Relaxed point defects in Ti2Ge3Si (Pmma)

Each is one defect in a periodic cell, named by the atoms that it adds and removes. Nearby atoms may have rearranged, and its site needn't be the most stable one. Unless it was free, the lattice is the bulk crystal's, which may come from another functional.

As in place of one Ti atom (AsGe48Si16Ti31), relaxed in r2SCAN:
96
Lattice="7.2783 -7.2206 0 14.5567 0 0 29.1133 0 14.2516" pbc="T T T"
Ge 9.996 -5.414 0.91
Ge 13.647 -5.414 0.907
Ge 17.282 -5.414 0.886
Ge 20.911 -5.414 0.9
Ge 6.359 -1.804 0.889
Ge 10 -1.796 0.886
Ge 13.637 -1.804 0.889
Ge 17.279 -1.811 0.886
Ti 15.464 -7.214 1.525
Ti 19.101 -7.218 1.528
Ti 8.179 -3.607 1.523
Ti 11.82 -3.606 1.519
Ti 15.464 -3.614 1.525
Ti 19.101 -3.61 1.528
Ti 4.542 -0.001 1.519
Ti 15.457 -0.001 1.523
Ge 28.198 -7.218 3.546
Si 22.739 -5.414 3.548
Si 26.369 -5.414 3.537
Ge 13.642 -3.61 3.546
Ge 24.554 -3.598 3.542
Si 11.823 -1.799 3.545
Si 15.462 -1.814 3.543
Si 19.102 -1.808 3.545
Si 22.741 -1.794 3.543
Ge 17.276 -0.009 3.542
Ge 17.288 -7.211 3.556
Si 15.467 -5.414 3.551
Si 19.112 -5.414 3.564
Ge 17.289 -3.617 3.556
Ge 20.923 -3.604 3.558
Ge 13.645 -0.003 3.558
Ti 24.582 -5.414 5.531
Ti 17.298 -5.414 5.592
Ti 20.907 -5.414 5.579
Ti 28.211 -5.414 5.57
Ti 13.654 -1.823 5.564
Ti 17.278 -1.824 5.553
Ti 20.932 -1.784 5.564
Ti 24.557 -1.784 5.553
Ge 26.395 -7.217 6.162
Ge 30.025 -7.213 6.229
Ge 22.718 -3.604 6.224
Ge 26.396 -3.611 6.162
Ge 30.025 -3.615 6.229
Ge 15.44 -0.004 6.225
Ge 19.125 -3.591 6.281
Ge 26.403 -0.016 6.281
Ge 24.589 -3.496 7.877
Ge 17.311 -0.111 7.879
Ge 28.18 -7.217 7.985
Ge 31.834 -7.211 8.005
Ge 35.533 -7.141 8.04
Ge 20.976 -3.686 8.04
Ge 28.18 -3.611 7.985
Ge 31.834 -3.617 8.006
Ti 26.356 -5.414 8.679
Ti 30.005 -5.414 8.661
Ti 33.662 -5.414 8.666
Ti 22.71 -1.771 8.658
Ti 26.385 -1.79 8.656
Ti 29.988 -1.836 8.659
Ti 33.663 -1.818 8.656
As 37.984 -5.413 8.999
Ge 30.007 -7.214 10.693
Ge 33.642 -7.219 10.694
Si 28.198 -5.414 10.701
Si 31.828 -5.414 10.697
Si 35.435 -5.414 10.69
Ge 26.389 -3.581 10.69
Ge 30.007 -3.615 10.694
Ge 33.642 -3.609 10.694
Ge 37.28 -3.551 10.734
Si 24.552 -1.795 10.693
Si 28.187 -1.811 10.691
Si 31.83 -1.813 10.693
Si 35.466 -1.797 10.69
Ge 30.001 -0.057 10.736
Ge 33.668 -0.027 10.69
Si 39.281 -5.414 10.947
Ti 35.469 -7.212 12.726
Ti 42.744 -7.215 12.725
Ti 46.382 -7.215 12.725
Ti 31.826 -3.613 12.725
Ti 35.469 -3.617 12.725
Ti 42.744 -3.613 12.725
Ti 39.113 -3.581 12.759
Ti 31.835 -0.026 12.76
Ge 33.652 -5.414 13.36
Ge 37.291 -5.414 13.394
Ge 40.937 -5.414 13.41
Ge 44.567 -5.414 13.372
Ge 30.005 -1.815 13.367
Ge 33.658 -1.817 13.363
Ge 37.283 -1.793 13.367
Ge 40.936 -1.79 13.363

As in place of one Ge atom (AsGe47Si16Ti32), relaxed in r2SCAN:
96
Lattice="7.2783 -7.2206 0 14.5567 0 0 29.1133 0 14.2516" pbc="T T T"
Ge 10.017 -5.416 0.897
Ge 13.65 -5.413 0.885
Ge 17.288 -5.414 0.885
Ge 20.922 -5.416 0.897
Ge 6.371 -1.804 0.885
Ge 10.01 -1.803 0.885
Ge 13.644 -1.8 0.897
Ge 17.295 -1.801 0.897
Ti 11.835 -7.219 1.546
Ti 15.469 -7.219 1.538
Ti 19.103 -7.218 1.545
Ti 22.748 -7.219 1.545
Ti 8.191 -3.612 1.537
Ti 11.83 -3.608 1.541
Ti 15.469 -3.605 1.537
Ti 19.108 -3.609 1.541
Ge 17.287 -7.219 3.566
Ge 20.927 -7.219 3.569
Ge 24.568 -7.219 3.57
Ge 28.208 -7.219 3.567
Si 15.469 -5.414 3.563
Si 19.107 -5.413 3.567
Si 22.748 -5.414 3.564
Si 26.388 -5.413 3.567
Ge 13.65 -3.609 3.566
Ge 17.288 -3.609 3.566
Ge 20.928 -3.609 3.566
Ge 24.567 -3.608 3.566
Si 11.829 -1.804 3.566
Si 15.469 -1.803 3.565
Si 19.11 -1.805 3.566
Si 22.747 -1.803 3.564
Ti 17.285 -5.411 5.594
Ti 20.927 -5.413 5.595
Ti 24.568 -5.413 5.595
Ti 28.208 -5.411 5.594
Ti 13.649 -1.804 5.595
Ti 17.289 -1.804 5.595
Ti 20.929 -1.807 5.594
Ti 24.565 -1.806 5.594
Ge 22.748 -7.219 6.226
Ge 26.394 -7.219 6.23
Ge 30.025 -7.219 6.241
Ge 33.657 -7.219 6.23
Ge 19.108 -3.609 6.242
Ge 22.747 -3.608 6.233
Ge 26.387 -3.608 6.242
Ge 30.025 -3.609 6.234
Ge 24.577 -7.219 7.983
Ge 28.207 -7.22 8.015
Ge 31.844 -7.22 8.015
Ge 35.476 -7.219 7.982
Ge 20.932 -3.614 8.012
Ge 24.563 -3.613 8.012
Ge 28.211 -3.604 8.013
Ge 31.841 -3.605 8.012
Ti 26.387 -5.414 8.66
Ti 30.025 -5.411 8.662
Ti 33.665 -5.414 8.659
Ti 37.305 -5.43 8.682
Ti 22.747 -1.807 8.662
Ti 26.387 -1.804 8.659
Ti 30.027 -1.788 8.683
Ti 33.665 -1.804 8.66
Ge 30.025 -7.22 10.686
Ge 33.669 -7.22 10.683
As 37.304 -7.219 10.687
Si 28.206 -5.415 10.689
Si 31.845 -5.415 10.688
Si 35.463 -5.394 10.687
Si 39.145 -5.393 10.689
Ge 26.387 -3.608 10.686
Ge 30.025 -3.607 10.691
Ge 33.665 -3.61 10.686
Ge 37.304 -3.612 10.691
Si 24.566 -1.804 10.687
Si 28.185 -1.824 10.688
Si 31.866 -1.825 10.689
Si 35.485 -1.804 10.688
Ge 33.659 0.001 10.682
Ti 35.504 -7.219 12.692
Ti 39.105 -7.219 12.693
Ti 42.759 -7.22 12.713
Ti 46.405 -7.22 12.712
Ti 31.847 -3.61 12.714
Ti 35.483 -3.61 12.714
Ti 39.126 -3.608 12.714
Ti 42.762 -3.609 12.714
Ge 33.669 -5.419 13.366
Ge 37.305 -5.4 13.396
Ge 40.939 -5.418 13.365
Ge 44.582 -5.417 13.363
Ge 30.026 -1.817 13.396
Ge 33.66 -1.8 13.365
Ge 37.304 -1.802 13.364
Ge 40.948 -1.799 13.365

As in place of one Si atom (AsGe48Si15Ti32), relaxed in r2SCAN:
96
Lattice="7.2783 -7.2206 0 14.5567 0 0 29.1133 0 14.2516" pbc="T T T"
Ge 10.016 -5.415 0.851
Ge 13.648 -5.415 0.888
Ge 17.285 -5.415 0.888
Ge 20.917 -5.415 0.851
Ge 6.371 -1.806 0.88
Ge 10.005 -1.806 0.88
Ge 13.65 -1.804 0.88
Ge 17.283 -1.804 0.88
Ti 8.188 -3.609 1.546
Ti 11.826 -3.611 1.535
Ti 15.466 -3.609 1.538
Ti 19.107 -3.611 1.535
Ti 4.548 0.001 1.535
Ti 8.188 -0.001 1.538
Ti 11.828 0.001 1.535
Ti 15.466 -0.002 1.546
Ge 17.284 -7.219 3.564
Ge 28.205 -7.219 3.564
Si 15.466 -5.415 3.563
Si 19.11 -5.415 3.561
As 22.745 -5.415 3.564
Si 26.38 -5.415 3.561
Ge 13.649 -3.612 3.564
Ge 17.284 -3.612 3.564
Ge 20.88 -3.567 3.565
Ge 24.609 -3.567 3.565
Si 11.827 -1.805 3.563
Si 15.466 -1.802 3.564
Si 19.106 -1.805 3.563
Si 22.745 -1.808 3.564
Ge 13.602 -0.044 3.565
Ge 17.331 -0.044 3.565
Ti 17.288 -5.415 5.591
Ti 20.925 -5.415 5.583
Ti 24.564 -5.415 5.583
Ti 28.201 -5.415 5.591
Ti 13.647 -1.805 5.593
Ti 17.286 -1.805 5.593
Ti 20.925 -1.805 5.593
Ti 24.564 -1.805 5.593
Ge 26.382 -7.219 6.242
Ge 30.023 -7.218 6.237
Ge 33.664 -7.219 6.242
Ge 19.107 -3.612 6.242
Ge 26.382 -3.612 6.242
Ge 30.023 -3.613 6.237
Ge 22.745 -3.599 6.276
Ge 15.466 -0.012 6.276
Ge 24.572 -7.217 8.025
Ge 35.474 -7.217 8.025
Ge 20.917 -3.614 8.025
Ge 24.572 -3.614 8.025
Ge 28.205 -3.609 8.012
Ge 31.841 -3.609 8.012
Ge 20.927 -0.001 8.012
Ge 24.563 -0.001 8.012
Ti 26.391 -5.415 8.67
Ti 30.023 -5.415 8.659
Ti 33.655 -5.415 8.67
Ti 37.301 -5.415 8.667
Ti 22.745 -1.81 8.659
Ti 26.384 -1.805 8.663
Ti 30.023 -1.801 8.659
Ti 33.662 -1.805 8.663
Ge 30.023 -7.22 10.685
Si 28.205 -5.415 10.689
Si 31.842 -5.415 10.689
Si 35.481 -5.415 10.692
Si 39.122 -5.415 10.692
Ge 26.386 -3.609 10.689
Ge 30.023 -3.611 10.685
Ge 33.66 -3.609 10.689
Ge 37.301 -3.611 10.687
Si 24.564 -1.805 10.687
Si 28.204 -1.806 10.687
Si 31.843 -1.806 10.687
Si 35.482 -1.805 10.687
Ge 26.382 -0.001 10.689
Ge 30.023 0.001 10.687
Ge 33.664 -0.001 10.689
Ti 31.84 -3.608 12.714
Ti 35.481 -3.609 12.715
Ti 39.122 -3.609 12.715
Ti 42.763 -3.608 12.714
Ti 28.203 -0.001 12.715
Ti 31.843 -0.001 12.715
Ti 35.484 -0.003 12.714
Ti 39.118 -0.003 12.714
Ge 37.301 -5.415 13.348
Ge 33.655 -5.415 13.354
Ge 40.948 -5.415 13.354
Ge 44.58 -5.415 13.366
Ge 30.023 -1.808 13.353
Ge 33.662 -1.805 13.362
Ge 37.301 -1.803 13.353
Ge 40.941 -1.805 13.362
